Relaxed structures: In0.8125Ga0.1875As/In0.1875Al0.8125As0.5Sb0.5 on In0.75Al0.25As(001)

Each layer is strained to the substrate's lattice, and an alloy is one quasirandom cell.

A superlattice of the two layers (Al20As36Ga5In23Sb12), relaxed in r2SCAN:
96
Lattice="8.4584 0 0 0 8.4584 0 0 0 36.006" pbc="T T T"
Ga 4.251 4.333 0.687
In 8.433 4.263 0.714
In 4.227 8.37 0.697
In 0.003 8.431 0.82
As 2.219 4.259 2.104
As 6.237 4.351 2.198
As 6.298 8.346 2.327
As 2.159 8.453 2.285
In 2.179 2.18 3.716
In 6.286 2.155 3.701
Ga 6.298 6.308 3.741
In 2.147 6.298 3.753
As 8.353 6.327 5.134
As 0 2.128 5.177
As 4.237 2.223 5.335
As 4.323 6.245 5.256
Ga 4.254 4.25 6.736
In 8.443 4.238 6.718
In 4.244 8.445 6.734
In 8.438 8.447 6.714
As 2.215 4.242 8.153
As 6.25 4.228 8.18
As 6.337 0.006 8.295
As 2.118 8.456 8.268
In 2.158 2.158 9.788
In 6.307 2.158 9.789
In 2.155 6.31 9.777
In 6.305 6.305 9.778
As 8.448 2.135 11.295
As 8.455 6.319 11.265
As 4.248 2.212 11.418
As 4.233 6.251 11.392
Ga 4.246 4.247 12.841
In 8.418 8.438 12.807
In 8.437 4.244 12.853
In 4.26 8.447 12.858
As 2.222 4.225 14.246
As 2.094 0.005 14.313
As 6.232 4.315 14.341
As 6.354 8.362 14.453
In 2.134 2.127 15.825
In 2.144 6.33 15.807
Ga 6.298 6.303 15.843
In 6.316 2.145 15.866
As 8.374 6.228 17.233
As 4.301 6.36 17.344
As 4.205 2.087 17.437
As 0.016 2.212 17.371
Al 4.158 4.241 18.667
Al 0.072 4.265 18.721
Al 4.23 8.437 18.755
In 8.443 8.405 18.751
As 2.148 4.273 20.114
Sb 6.311 4.233 20.193
As 2.218 8.423 20.199
As 6.224 8.435 20.218
Al 2.156 2.135 21.463
Al 6.297 1.994 21.624
Al 2.219 6.331 21.57
Al 6.205 6.442 21.667
Sb 0.002 6.307 23.042
Sb 0.042 2.142 23.062
As 4.19 6.378 23.1
Sb 4.174 2.08 23.182
Al 4.234 4.372 24.541
Al 8.427 4.238 24.658
Al 4.132 8.31 24.673
In 0.097 8.438 24.802
Sb 2.147 4.349 26.137
Sb 6.283 4.265 26.224
As 2.261 8.298 26.254
Sb 6.222 8.424 26.323
In 2.261 2.031 27.672
Al 6.181 2.141 27.815
Al 2.161 6.407 27.807
Al 6.325 6.319 27.913
Sb 8.417 2.174 29.23
As 0.053 6.304 29.161
As 4.202 6.36 29.265
As 4.274 2.1 29.359
Al 4.143 4.253 30.615
Al 0.139 4.371 30.681
Al 4.233 8.436 30.697
In 0.004 8.354 30.829
As 2.168 4.272 32.113
Sb 6.342 4.284 32.092
As 2.278 8.438 32.216
As 6.188 8.402 32.214
Al 6.315 2.037 33.518
Al 2.166 2.146 33.481
Al 2.277 6.331 33.572
Al 6.183 6.41 33.673
Sb 0.01 2.078 35.015
Sb 0.023 6.389 34.972
Sb 4.242 2.212 35.126
As 4.205 6.259 35.13
